Relaxed surfaces of MoC (Immm)

Miller indices refer to the conventional cell with roughly a = 2.9 Å, b = 2.8 Å, c = 80.9 Å. A slab's termination, or an adsorbate's site, needn't be the most stable one. Unless it was free, the lattice is the bulk crystal's, which may come from another functional.

A (001) slab with H2O added as an adsorbate (80 C, 2 H, 80 Mo and 1 O atoms), relaxed in r2SCAN with the first 80 atoms held:
163
Lattice="-5.6512 2.9053 0 -2.8256 -5.8107 0 0 0 53.6263" pbc="T T F"
C -5.651 -2.905 6.257
C -2.826 -2.905 6.257
C -5.651 0 6.257
C -2.826 0 6.257
C 0 0 6.257
Mo -4.238 -4.358 6.841
Mo -7.064 -1.453 6.841
Mo -4.238 -1.453 6.841
Mo -1.413 -1.453 6.841
Mo -4.238 1.453 6.841
C -2.826 -4.358 8.56
C -5.651 -1.453 8.56
C -2.826 -1.453 8.56
C -5.651 1.453 8.56
C -2.826 1.453 8.56
Mo -7.064 -2.905 9.376
Mo -4.238 -2.905 9.376
Mo -1.413 -2.905 9.376
Mo -4.238 0 9.376
Mo -1.413 0 9.376
C -5.651 -2.905 11.059
C -2.826 -2.905 11.059
C -5.651 0 11.059
C -2.826 0 11.059
C 0 0 11.059
Mo -4.238 -4.358 11.894
Mo -7.064 -1.453 11.894
Mo -4.238 -1.453 11.894
Mo -1.413 -1.453 11.894
Mo -4.238 1.453 11.894
C -2.826 -4.358 13.577
C -5.651 -1.453 13.577
C -2.826 -1.453 13.577
C -5.651 1.453 13.577
C -2.826 1.453 13.577
Mo -7.064 -2.905 14.416
Mo -4.238 -2.905 14.416
Mo -1.413 -2.905 14.416
Mo -4.238 0 14.416
Mo -1.413 0 14.416
C -5.651 -2.905 16.096
C -2.826 -2.905 16.096
C -5.651 0 16.096
C -2.826 0 16.096
C 0 0 16.096
Mo -4.238 -4.358 16.938
Mo -7.064 -1.453 16.938
Mo -4.238 -1.453 16.938
Mo -1.413 -1.453 16.938
Mo -4.238 1.453 16.938
C -2.826 -4.358 18.618
C -5.651 -1.453 18.618
C -2.826 -1.453 18.618
C -5.651 1.453 18.618
C -2.826 1.453 18.618
Mo -7.064 -2.905 19.459
Mo -4.238 -2.905 19.459
Mo -1.413 -2.905 19.459
Mo -4.238 0 19.459
Mo -1.413 0 19.459
C -5.651 -2.905 21.14
C -2.826 -2.905 21.14
C -5.651 0 21.14
C -2.826 0 21.14
C 0 0 21.14
Mo -4.238 -4.358 21.981
Mo -7.064 -1.453 21.981
Mo -4.238 -1.453 21.981
Mo -1.413 -1.453 21.981
Mo -4.238 1.453 21.981
C -2.826 -4.358 23.687
C -5.651 -1.453 23.687
C -2.826 -1.453 23.687
C -5.651 1.453 23.687
C -2.826 1.453 23.687
Mo -7.064 -2.905 24.472
Mo -4.238 -2.905 24.472
Mo -1.413 -2.905 24.472
Mo -4.238 0 24.472
Mo -1.413 0 24.472
Mo -2.826 -4.359 26.659
Mo -5.652 -1.453 26.659
Mo -2.826 -1.453 26.659
Mo -5.652 1.452 26.659
Mo -2.826 1.452 26.659
C -7.064 -2.906 27.444
C -4.239 -2.906 27.444
C -1.413 -2.906 27.444
C -4.239 -0.001 27.444
C -1.413 -0.001 27.444
Mo -5.652 -2.907 29.149
Mo -2.826 -2.907 29.149
Mo -5.652 -0.001 29.149
Mo -2.826 -0.001 29.149
Mo -0.001 -0.001 29.149
C -4.239 -4.36 29.993
C -7.065 -1.454 29.993
C -4.239 -1.454 29.993
C -1.413 -1.454 29.993
C -4.239 1.451 29.993
Mo -2.826 -4.36 31.672
Mo -5.652 -1.455 31.672
Mo -2.826 -1.455 31.672
Mo -5.652 1.451 31.672
Mo -2.826 1.451 31.672
C -7.065 -2.908 32.515
C -4.239 -2.908 32.515
C -1.414 -2.908 32.515
C -4.239 -0.002 32.515
C -1.413 -0.002 32.515
Mo -5.652 -2.908 34.194
Mo -2.826 -2.908 34.194
Mo -5.652 -0.003 34.194
Mo -2.826 -0.003 34.194
Mo -0.001 -0.003 34.194
C -4.239 -4.361 35.037
C -7.065 -1.456 35.037
C -4.239 -1.456 35.037
C -1.414 -1.456 35.037
C -4.239 1.45 35.037
Mo -2.827 -4.361 36.716
Mo -5.652 -1.456 36.716
Mo -2.826 -1.456 36.716
Mo -5.652 1.449 36.716
Mo -2.827 1.449 36.716
C -7.065 -2.909 37.557
C -4.239 -2.909 37.557
C -1.414 -2.909 37.557
C -4.239 -0.003 37.557
C -1.414 -0.004 37.557
Mo -5.652 -2.91 39.239
Mo -2.826 -2.91 39.24
Mo -5.652 -0.003 39.24
Mo -2.827 -0.004 39.239
Mo -5.652 2.901 39.24
C -4.239 -4.363 40.079
C -7.065 -1.457 40.078
C -4.239 -1.457 40.073
C -1.414 -1.456 40.079
C -4.24 1.449 40.077
Mo -2.827 -4.366 41.763
Mo -5.653 -1.458 41.754
Mo -2.825 -1.455 41.756
Mo -2.826 1.448 41.759
Mo -5.653 1.452 41.763
C -7.07 -2.909 42.593
C -4.239 -2.912 42.568
C -1.415 -2.91 42.566
C -4.241 -0.003 42.565
C -1.407 -0.005 42.599
Mo -5.645 -2.908 44.287
Mo -2.826 -2.918 44.28
Mo -5.656 0.002 44.279
Mo -2.832 -0.01 44.29
Mo -5.649 2.899 44.36
C -4.243 -1.451 44.844
C -4.254 -4.331 44.903
C -1.438 -1.482 44.907
C -7.049 -1.445 44.866
C -4.225 1.422 44.868
O -0.006 -0.001 46.889
H -3.421 -5.05 46.996
H -0.582 -0.769 47.012

A (001) slab with H2O added as an adsorbate (80 C, 2 H, 80 Mo and 1 O atoms), relaxed in r2SCAN with the first 80 atoms held:
163
Lattice="-5.6512 2.9053 0 -2.8256 -5.8107 0 0 0 53.6263" pbc="T T F"
C -5.651 -2.905 6.257
C -2.826 -2.905 6.257
C -5.651 0 6.257
C -2.826 0 6.257
C 0 0 6.257
Mo -4.238 -4.358 6.841
Mo -7.064 -1.453 6.841
Mo -4.238 -1.453 6.841
Mo -1.413 -1.453 6.841
Mo -4.238 1.453 6.841
C -2.826 -4.358 8.56
C -5.651 -1.453 8.56
C -2.826 -1.453 8.56
C -5.651 1.453 8.56
C -2.826 1.453 8.56
Mo -7.064 -2.905 9.376
Mo -4.238 -2.905 9.376
Mo -1.413 -2.905 9.376
Mo -4.238 0 9.376
Mo -1.413 0 9.376
C -5.651 -2.905 11.059
C -2.826 -2.905 11.059
C -5.651 0 11.059
C -2.826 0 11.059
C 0 0 11.059
Mo -4.238 -4.358 11.894
Mo -7.064 -1.453 11.894
Mo -4.238 -1.453 11.894
Mo -1.413 -1.453 11.894
Mo -4.238 1.453 11.894
C -2.826 -4.358 13.577
C -5.651 -1.453 13.577
C -2.826 -1.453 13.577
C -5.651 1.453 13.577
C -2.826 1.453 13.577
Mo -7.064 -2.905 14.416
Mo -4.238 -2.905 14.416
Mo -1.413 -2.905 14.416
Mo -4.238 0 14.416
Mo -1.413 0 14.416
C -5.651 -2.905 16.096
C -2.826 -2.905 16.096
C -5.651 0 16.096
C -2.826 0 16.096
C 0 0 16.096
Mo -4.238 -4.358 16.938
Mo -7.064 -1.453 16.938
Mo -4.238 -1.453 16.938
Mo -1.413 -1.453 16.938
Mo -4.238 1.453 16.938
C -2.826 -4.358 18.618
C -5.651 -1.453 18.618
C -2.826 -1.453 18.618
C -5.651 1.453 18.618
C -2.826 1.453 18.618
Mo -7.064 -2.905 19.459
Mo -4.238 -2.905 19.459
Mo -1.413 -2.905 19.459
Mo -4.238 0 19.459
Mo -1.413 0 19.459
C -5.651 -2.905 21.14
C -2.826 -2.905 21.14
C -5.651 0 21.14
C -2.826 0 21.14
C 0 0 21.14
Mo -4.238 -4.358 21.981
Mo -7.064 -1.453 21.981
Mo -4.238 -1.453 21.981
Mo -1.413 -1.453 21.981
Mo -4.238 1.453 21.981
C -2.826 -4.358 23.687
C -5.651 -1.453 23.687
C -2.826 -1.453 23.687
C -5.651 1.453 23.687
C -2.826 1.453 23.687
Mo -7.064 -2.905 24.472
Mo -4.238 -2.905 24.472
Mo -1.413 -2.905 24.472
Mo -4.238 0 24.472
Mo -1.413 0 24.472
Mo -2.826 -4.358 26.659
Mo -5.651 -1.453 26.659
Mo -2.826 -1.453 26.659
Mo -5.651 1.453 26.659
Mo -2.826 1.453 26.659
C -7.064 -2.905 27.444
C -4.239 -2.905 27.444
C -1.413 -2.905 27.444
C -4.239 0 27.444
C -1.413 0 27.444
Mo -5.651 -2.905 29.149
Mo -2.826 -2.905 29.149
Mo -5.651 0 29.149
Mo -2.826 0 29.149
Mo 0 0 29.149
C -4.239 -4.358 29.993
C -7.064 -1.453 29.993
C -4.239 -1.453 29.993
C -1.413 -1.453 29.993
C -4.239 1.453 29.993
Mo -2.826 -4.358 31.673
Mo -5.652 -1.453 31.673
Mo -2.826 -1.453 31.673
Mo -5.652 1.453 31.673
Mo -2.826 1.453 31.673
C -7.064 -2.905 32.515
C -4.239 -2.905 32.515
C -1.413 -2.905 32.515
C -4.239 0 32.515
C -1.413 0 32.515
Mo -5.652 -2.905 34.194
Mo -2.826 -2.905 34.194
Mo -5.652 0 34.194
Mo -2.826 0 34.194
Mo -0.001 0 34.194
C -4.239 -4.358 35.037
C -7.065 -1.452 35.038
C -4.239 -1.453 35.038
C -1.413 -1.453 35.037
C -4.239 1.453 35.038
Mo -2.826 -4.358 36.716
Mo -5.652 -1.452 36.716
Mo -2.826 -1.452 36.716
Mo -5.652 1.453 36.716
Mo -2.826 1.453 36.716
C -7.065 -2.905 37.557
C -4.239 -2.905 37.558
C -1.414 -2.905 37.558
C -4.239 0 37.557
C -1.414 0 37.558
Mo -5.652 -2.905 39.239
Mo -2.826 -2.905 39.24
Mo -5.652 0 39.239
Mo -2.826 0 39.24
Mo -0.001 0.001 39.24
C -4.239 -4.357 40.079
C -7.065 -1.452 40.078
C -4.239 -1.453 40.077
C -1.414 -1.453 40.079
C -4.239 1.453 40.074
Mo -5.65 -4.356 41.756
Mo -2.827 -4.354 41.764
Mo -5.653 -1.453 41.758
Mo -2.827 -1.456 41.762
Mo -5.653 1.452 41.756
C -7.066 -2.903 42.569
C -4.233 -2.905 42.595
C -1.419 -2.903 42.594
C -4.239 -0.002 42.564
C -1.414 0 42.568
Mo -2.83 -5.8 44.284
Mo -5.657 -2.909 44.291
Mo -5.645 0.004 44.284
Mo -2.827 -0.005 44.279
Mo -2.825 -2.904 44.359
C -4.248 1.449 44.844
C -4.264 -4.373 44.908
C -7.044 -1.48 44.905
C -4.25 -1.428 44.864
C -1.396 -1.434 44.869
O -2.833 -2.91 46.91
H -3.57 -3.531 47.002
H -2.043 -3.453 47.042

A (001) slab with NH3 added as an adsorbate (80 C, 3 H, 80 Mo and 1 N atoms), relaxed in r2SCAN with the first 80 atoms held:
164
Lattice="-5.6512 2.9053 0 -2.8256 -5.8107 0 0 0 53.6263" pbc="T T F"
C -5.651 -2.905 6.257
C -2.826 -2.905 6.257
C -5.651 0 6.257
C -2.826 0 6.257
C 0 0 6.257
Mo -4.238 -4.358 6.841
Mo -7.064 -1.453 6.841
Mo -4.238 -1.453 6.841
Mo -1.413 -1.453 6.841
Mo -4.238 1.453 6.841
C -2.826 -4.358 8.56
C -5.651 -1.453 8.56
C -2.826 -1.453 8.56
C -5.651 1.453 8.56
C -2.826 1.453 8.56
Mo -7.064 -2.905 9.376
Mo -4.238 -2.905 9.376
Mo -1.413 -2.905 9.376
Mo -4.238 0 9.376
Mo -1.413 0 9.376
C -5.651 -2.905 11.059
C -2.826 -2.905 11.059
C -5.651 0 11.059
C -2.826 0 11.059
C 0 0 11.059
Mo -4.238 -4.358 11.894
Mo -7.064 -1.453 11.894
Mo -4.238 -1.453 11.894
Mo -1.413 -1.453 11.894
Mo -4.238 1.453 11.894
C -2.826 -4.358 13.577
C -5.651 -1.453 13.577
C -2.826 -1.453 13.577
C -5.651 1.453 13.577
C -2.826 1.453 13.577
Mo -7.064 -2.905 14.416
Mo -4.238 -2.905 14.416
Mo -1.413 -2.905 14.416
Mo -4.238 0 14.416
Mo -1.413 0 14.416
C -5.651 -2.905 16.096
C -2.826 -2.905 16.096
C -5.651 0 16.096
C -2.826 0 16.096
C 0 0 16.096
Mo -4.238 -4.358 16.938
Mo -7.064 -1.453 16.938
Mo -4.238 -1.453 16.938
Mo -1.413 -1.453 16.938
Mo -4.238 1.453 16.938
C -2.826 -4.358 18.618
C -5.651 -1.453 18.618
C -2.826 -1.453 18.618
C -5.651 1.453 18.618
C -2.826 1.453 18.618
Mo -7.064 -2.905 19.459
Mo -4.238 -2.905 19.459
Mo -1.413 -2.905 19.459
Mo -4.238 0 19.459
Mo -1.413 0 19.459
C -5.651 -2.905 21.14
C -2.826 -2.905 21.14
C -5.651 0 21.14
C -2.826 0 21.14
C 0 0 21.14
Mo -4.238 -4.358 21.981
Mo -7.064 -1.453 21.981
Mo -4.238 -1.453 21.981
Mo -1.413 -1.453 21.981
Mo -4.238 1.453 21.981
C -2.826 -4.358 23.687
C -5.651 -1.453 23.687
C -2.826 -1.453 23.687
C -5.651 1.453 23.687
C -2.826 1.453 23.687
Mo -7.064 -2.905 24.472
Mo -4.238 -2.905 24.472
Mo -1.413 -2.905 24.472
Mo -4.238 0 24.472
Mo -1.413 0 24.472
Mo -5.649 -4.357 26.659
Mo -2.824 -4.357 26.659
Mo -5.649 -1.452 26.659
Mo -2.824 -1.452 26.659
Mo -5.649 1.453 26.659
C -7.062 -2.904 27.445
C -4.236 -2.904 27.445
C -7.062 0.001 27.445
C -4.236 0.001 27.445
C -1.411 0.001 27.445
Mo -8.474 -2.904 29.15
Mo -5.649 -2.904 29.15
Mo -2.823 -2.904 29.15
Mo -5.649 0.002 29.15
Mo -2.823 0.002 29.15
C -4.235 -4.356 29.994
C -7.061 -1.451 29.994
C -4.236 -1.451 29.994
C -1.41 -1.451 29.994
C -4.235 1.454 29.994
Mo -5.648 -4.356 31.673
Mo -2.822 -4.356 31.674
Mo -5.648 -1.45 31.674
Mo -2.822 -1.45 31.673
Mo -5.648 1.455 31.673
C -7.06 -2.903 32.516
C -4.235 -2.903 32.516
C -7.06 0.002 32.516
C -4.235 0.003 32.516
C -1.409 0.002 32.516
Mo -8.473 -2.902 34.195
Mo -5.647 -2.902 34.195
Mo -2.822 -2.902 34.195
Mo -5.647 0.003 34.195
Mo -2.822 0.003 34.195
C -4.234 -4.355 35.038
C -7.06 -1.45 35.039
C -4.234 -1.449 35.038
C -1.409 -1.45 35.038
C -4.235 1.456 35.038
Mo -5.647 -4.354 36.717
Mo -2.822 -4.354 36.717
Mo -5.647 -1.449 36.717
Mo -2.822 -1.449 36.717
Mo -5.647 1.456 36.717
C -7.06 -2.901 37.558
C -4.234 -2.902 37.558
C -7.06 0.004 37.558
C -4.234 0.004 37.558
C -1.409 0.003 37.558
Mo -8.473 -2.901 39.24
Mo -5.647 -2.901 39.241
Mo -2.822 -2.902 39.241
Mo -5.647 0.004 39.24
Mo -2.821 0.004 39.24
C -4.233 -4.355 40.077
C -1.408 -1.45 40.077
C -7.06 -1.448 40.077
C -4.236 -1.447 40.077
C -4.234 1.458 40.076
Mo -5.648 -4.353 41.759
Mo -2.821 -4.353 41.761
Mo -5.647 -1.448 41.759
Mo -2.821 -1.449 41.759
Mo -5.647 1.458 41.759
C -7.059 -2.895 42.593
C -4.233 -2.9 42.575
C -7.062 0 42.594
C -4.231 0.007 42.585
C -1.41 0.002 42.587
Mo -5.631 -2.92 44.272
Mo -2.841 -2.883 44.277
Mo -5.628 0.026 44.274
Mo -2.824 0.004 44.298
Mo -0.016 -0.015 44.282
C -4.195 -4.352 44.894
C -1.418 -1.461 44.933
C -4.281 -1.449 44.916
C -4.225 1.47 44.923
C -7.051 -1.444 45.06
N -6.989 -1.426 46.601
H -6 -1.504 46.873
H -1.712 -3.447 46.956
H -7.514 -2.21 46.995

A (001) slab (80 C and 80 Mo atoms), relaxed in r2SCAN with the first 80 atoms held:
160
Lattice="-5.6512 2.9053 0 -2.8256 -5.8107 0 0 0 53.6263" pbc="T T F"
C -5.651 -2.905 6.257
C -2.826 -2.905 6.257
C -5.651 0 6.257
C -2.826 0 6.257
C 0 0 6.257
Mo -4.238 -4.358 6.841
Mo -7.064 -1.453 6.841
Mo -4.238 -1.453 6.841
Mo -1.413 -1.453 6.841
Mo -4.238 1.453 6.841
C -2.826 -4.358 8.56
C -5.651 -1.453 8.56
C -2.826 -1.453 8.56
C -5.651 1.453 8.56
C -2.826 1.453 8.56
Mo -7.064 -2.905 9.376
Mo -4.238 -2.905 9.376
Mo -1.413 -2.905 9.376
Mo -4.238 0 9.376
Mo -1.413 0 9.376
C -5.651 -2.905 11.059
C -2.826 -2.905 11.059
C -5.651 0 11.059
C -2.826 0 11.059
C 0 0 11.059
Mo -4.238 -4.358 11.894
Mo -7.064 -1.453 11.894
Mo -4.238 -1.453 11.894
Mo -1.413 -1.453 11.894
Mo -4.238 1.453 11.894
C -2.826 -4.358 13.577
C -5.651 -1.453 13.577
C -2.826 -1.453 13.577
C -5.651 1.453 13.577
C -2.826 1.453 13.577
Mo -7.064 -2.905 14.416
Mo -4.238 -2.905 14.416
Mo -1.413 -2.905 14.416
Mo -4.238 0 14.416
Mo -1.413 0 14.416
C -5.651 -2.905 16.096
C -2.826 -2.905 16.096
C -5.651 0 16.096
C -2.826 0 16.096
C 0 0 16.096
Mo -4.238 -4.358 16.938
Mo -7.064 -1.453 16.938
Mo -4.238 -1.453 16.938
Mo -1.413 -1.453 16.938
Mo -4.238 1.453 16.938
C -2.826 -4.358 18.618
C -5.651 -1.453 18.618
C -2.826 -1.453 18.618
C -5.651 1.453 18.618
C -2.826 1.453 18.618
Mo -7.064 -2.905 19.459
Mo -4.238 -2.905 19.459
Mo -1.413 -2.905 19.459
Mo -4.238 0 19.459
Mo -1.413 0 19.459
C -5.651 -2.905 21.14
C -2.826 -2.905 21.14
C -5.651 0 21.14
C -2.826 0 21.14
C 0 0 21.14
Mo -4.238 -4.358 21.981
Mo -7.064 -1.453 21.981
Mo -4.238 -1.453 21.981
Mo -1.413 -1.453 21.981
Mo -4.238 1.453 21.981
C -2.826 -4.358 23.687
C -5.651 -1.453 23.687
C -2.826 -1.453 23.687
C -5.651 1.453 23.687
C -2.826 1.453 23.687
Mo -7.064 -2.905 24.472
Mo -4.238 -2.905 24.472
Mo -1.413 -2.905 24.472
Mo -4.238 0 24.472
Mo -1.413 0 24.472
Mo -2.827 -4.358 26.658
Mo -5.653 -1.452 26.658
Mo -2.827 -1.452 26.658
Mo -5.653 1.453 26.658
Mo -2.827 1.453 26.658
C -7.066 -2.905 27.444
C -4.24 -2.905 27.444
C -1.415 -2.905 27.444
C -4.24 0 27.444
C -1.415 0 27.444
Mo -5.654 -2.905 29.149
Mo -2.828 -2.905 29.149
Mo -5.654 0 29.149
Mo -2.828 0 29.149
Mo -0.002 0 29.149
C -4.241 -4.358 29.993
C -7.067 -1.452 29.993
C -4.241 -1.452 29.993
C -1.415 -1.452 29.993
C -4.241 1.453 29.993
Mo -2.829 -4.358 31.672
Mo -5.654 -1.452 31.672
Mo -2.829 -1.452 31.672
Mo -5.654 1.453 31.672
Mo -2.829 1.453 31.672
C -7.067 -2.905 32.514
C -4.242 -2.905 32.515
C -1.416 -2.905 32.514
C -4.242 0 32.515
C -1.416 0 32.515
Mo -5.655 -2.905 34.193
Mo -2.829 -2.905 34.193
Mo -5.655 0.001 34.193
Mo -2.829 0.001 34.193
Mo -0.004 0.001 34.193
C -4.242 -4.357 35.037
C -7.068 -1.452 35.037
C -4.242 -1.452 35.037
C -1.417 -1.452 35.037
C -4.242 1.453 35.037
Mo -2.83 -4.357 36.715
Mo -5.655 -1.452 36.715
Mo -2.83 -1.452 36.715
Mo -5.655 1.453 36.715
Mo -2.83 1.453 36.715
C -7.068 -2.905 37.556
C -4.243 -2.905 37.556
C -1.417 -2.905 37.556
C -4.243 0.001 37.556
C -1.417 0.001 37.556
Mo -5.656 -2.905 39.238
Mo -2.83 -2.905 39.238
Mo -5.656 0.001 39.238
Mo -2.83 0.001 39.238
Mo -0.005 0.001 39.238
C -4.243 -4.357 40.075
C -7.069 -1.452 40.075
C -4.243 -1.452 40.075
C -1.417 -1.452 40.075
C -4.243 1.454 40.075
Mo -2.83 -4.357 41.757
Mo -5.656 -1.452 41.757
Mo -2.83 -1.452 41.757
Mo -5.656 1.454 41.757
Mo -2.83 1.453 41.757
C -7.069 -2.904 42.576
C -4.243 -2.904 42.575
C -1.418 -2.904 42.576
C -4.243 0.001 42.575
C -1.418 0.001 42.575
Mo -5.656 -2.904 44.294
Mo -2.83 -2.905 44.294
Mo -5.656 0.001 44.294
Mo -2.83 0.001 44.294
Mo -0.004 0.001 44.294
C -4.244 -4.357 44.878
C -7.069 -1.452 44.879
C -4.243 -1.452 44.878
C -1.418 -1.452 44.879
C -4.243 1.454 44.879
